Relaxed structures from a DFT study of the aqueous equilibrium [TeO(OH)5]⁻ + C2H4O2 ⇌ [TeO(C2H3O2)(OH)4]⁻ + H2O; ligand, in any protonation state: acetate

They can include metastable forms and fragments. Learned potentials proposed many of the starting structures.

A dissolved species (2 C, 7 H, 7 O and 1 Te atoms, charge -1, singlet), relaxed in B3LYP-D4 in a continuum of water:
17
pbc="F F F"
Te -0.461 1.044 0.89
O 1.891 -0.64 -0.929
C 0.759 -1.135 -1.016
C 0.477 -2.349 -1.86
O -0.294 -0.665 -0.4
H 0.028 -3.135 -1.234
H -0.258 -2.086 -2.637
H 1.399 -2.718 -2.326
O -0.397 2.653 2.039
O -2.267 0.657 1.072
O -0.681 2.127 -0.778
O 1.452 1.407 0.664
O 0.126 -0.163 2.374
H -1.293 2.82 2.381
H -1.621 2.093 -1.032
H 1.805 0.692 0.062
H -0.667 -0.602 2.729

A dissolved species (2 C, 5 H, 6 O and 1 Te atoms, charge -1, singlet), relaxed in B3LYP-D4 in a continuum of water:
14
pbc="F F F"
Te 1.221 1.221 0.574
O -0.612 0.398 -0.334
C -1.01 -0.836 -0.387
C -2.255 -1.066 -1.201
O -0.417 -1.776 0.176
H -3.046 -0.373 -0.877
H -2.595 -2.104 -1.107
H -2.032 -0.843 -2.257
O 0.125 2.379 1.477
O 2.828 1.845 1.552
O 1.499 -0.529 1.356
O 1.875 1.427 -1.129
H 0.797 -1.152 0.959
H 3.623 1.408 1.198

A dissolved species (2 C, 7 H, 7 O and 1 Te atoms, charge -1, singlet), relaxed in B3LYP-D4 in a continuum of water:
17
pbc="F F F"
Te 1.165 1.065 -0.769
O -0.118 -0.144 0.503
C -1.228 -0.76 0.189
C -1.788 -1.601 1.306
O -1.781 -0.669 -0.914
H -1.054 -2.374 1.58
H -1.951 -0.97 2.193
H -2.731 -2.07 0.999
O -0.309 1.212 -2.065
O 2.346 2.163 -1.654
O 1.6 -0.668 -1.664
O 0.405 2.543 0.333
O 2.442 0.605 0.693
H -0.988 0.527 -1.812
H 2.313 -1.106 -1.164
H -0.313 2.194 0.891
H 1.989 0.053 1.355

A dissolved species (2 C, 7 H, 7 O and 1 Te atoms, charge -1, singlet), relaxed in B3LYP-D4 in a continuum of water:
17
pbc="F F F"
Te -0.419 -0.486 1.309
O 0.968 -1.075 -1.739
C 0.306 -0.031 -1.702
C 0.149 0.866 -2.902
O -0.324 0.403 -0.64
H -0.918 0.939 -3.163
H 0.497 1.88 -2.649
H 0.717 0.474 -3.755
O -0.378 -1.185 3.158
O -2.118 -1.138 0.967
O 0.592 -2.072 0.703
O -1.039 1.331 1.869
O 1.386 0.327 1.576
H 0.468 -0.949 3.578
H 0.851 -1.894 -0.241
H -2.011 1.349 1.81
H 1.273 1.263 1.821

A dissolved species (2 C, 7 H, 7 O and 1 Te atoms, charge -1, singlet), relaxed in B3LYP-D4 in a continuum of water:
17
pbc="F F F"
Te 0.387 -0.969 -1.413
O -0.413 0.057 0.33
C 0.039 1.125 0.931
C -0.716 1.477 2.186
O 1 1.793 0.528
H -1.795 1.516 1.973
H -0.371 2.438 2.587
H -0.554 0.682 2.931
O -0.813 -2.383 -0.683
O 1.824 -1.575 -0.164
O 0.862 -1.933 -2.906
O 1.536 0.589 -1.77
O -1.163 -0.087 -2.307
H 1.487 1.178 -0.966
H -1.238 -2.058 0.13
H 1.517 -2.378 0.293
H -1.589 0.526 -1.682

A dissolved species (2 C, 5 H, 6 O and 1 Te atoms, charge -1, singlet), relaxed in B3LYP-D4 in a continuum of water:
14
pbc="F F F"
Te 0.578 -1.948 -0.138
O -0.827 0.09 0.412
C -0.538 1.264 0.123
C -1.443 2.411 0.45
O 0.57 1.579 -0.495
H -1.812 2.847 -0.492
H -2.29 2.075 1.06
H -0.874 3.191 0.976
O 1.703 -0.653 -0.863
O 1.622 -3.535 -0.677
O -0.925 -2.414 -1.081
O 0.616 -2.119 1.691
H 1.108 0.711 -0.684
H 2.513 -3.5 -0.283

A dissolved species (2 C, 7 H, 7 O and 1 Te atoms, charge -1, singlet), relaxed in B3LYP-D4 in a continuum of water:
17
pbc="F F F"
Te -0.379 1.281 0.539
O 0.324 -0.71 0.157
C -0.206 -1.616 -0.623
C 0.51 -2.941 -0.583
O -1.203 -1.425 -1.331
H 1.579 -2.79 -0.794
H 0.074 -3.637 -1.309
H 0.429 -3.36 0.432
O -1.712 1.151 -0.913
O 1.273 1.408 1.66
O 0.876 1.806 -0.923
O -1.459 0.686 1.92
O -0.86 3.18 0.796
H -1.696 0.201 -1.209
H -0.365 3.732 0.164
H 1.041 1.14 2.567
H 1.772 1.893 -0.551

A dissolved species (2 C, 7 H, 7 O and 1 Te atoms, charge -1, singlet), relaxed in B3LYP-D4 in a continuum of water:
17
pbc="F F F"
Te 0.364 -0.981 -1.359
O -0.379 -0.014 0.448
C 0.003 1.105 0.996
C -0.735 1.444 2.265
O 0.882 1.844 0.528
H -1.794 1.624 2.023
H -0.306 2.338 2.734
H -0.695 0.591 2.959
O -0.902 -2.355 -0.689
O 1.791 -1.63 -0.12
O 0.872 -1.947 -2.844
O 1.5 0.587 -1.7
O -1.225 -0.075 -2.164
H 1.401 1.199 -0.915
H -1.34 -2.026 0.115
H 1.494 -2.463 0.289
H -0.929 0.762 -2.566

A dissolved species with 12 outer waters (2 C, 31 H, 19 O and 1 Te atoms, charge -1, singlet), relaxed in B3LYP-D4 in a continuum of water:
53
pbc="F F F"
Te 0.16 0.486 0.383
O 2.829 -0.585 -1.397
C 1.761 -0.794 -1.993
C 1.707 -1.462 -3.339
O 0.598 -0.438 -1.52
H 0.935 -2.244 -3.342
H 1.418 -0.706 -4.087
H 2.685 -1.881 -3.602
O -0.093 1.444 2.067
O -1.594 -0.113 0.18
O -0.103 2.134 -0.69
O 2.028 1.066 0.533
O 0.777 -1.212 1.204
H -1.024 1.307 2.425
H -0.999 2.124 -1.137
H 2.542 0.496 -0.097
H 0.066 -1.91 1.126
O -3.688 1.412 0.512
H -2.885 0.823 0.381
H -4.454 0.831 0.393
O -2.472 2.144 -2.017
H -3.08 1.973 -1.268
H -2.342 1.265 -2.447
O 1.398 1.301 4.363
H 0.92 1.846 5.007
H 0.92 1.437 3.511
O -2.52 1.086 3.116
H -2.483 0.109 3.251
H -3.098 1.22 2.336
O -2.506 -2.226 -1.065
H -2.143 -1.41 -0.609
H -3.456 -2.219 -0.878
O 4.139 2.625 -1.573
H 3.987 2.275 -0.683
H 3.258 2.549 -2.011
O -1.756 -0.315 -3.141
H -2.221 -1.028 -2.659
H -0.883 -0.307 -2.699
O 0.629 -1.367 3.986
H 0.883 -0.475 4.312
H 0.795 -1.304 3.018
O 5.353 -0.978 -2.488
H 5.534 -1.929 -2.461
H 4.444 -0.888 -2.123
O -2.035 -1.633 3.482
H -1.094 -1.537 3.791
H -2.502 -2.077 4.206
O -1.127 -3.157 1.277
H -1.684 -3.005 0.485
H -1.602 -2.717 2.017
O 1.652 2.41 -2.789
H 1.409 3.248 -3.208
H 1.015 2.306 -2.04
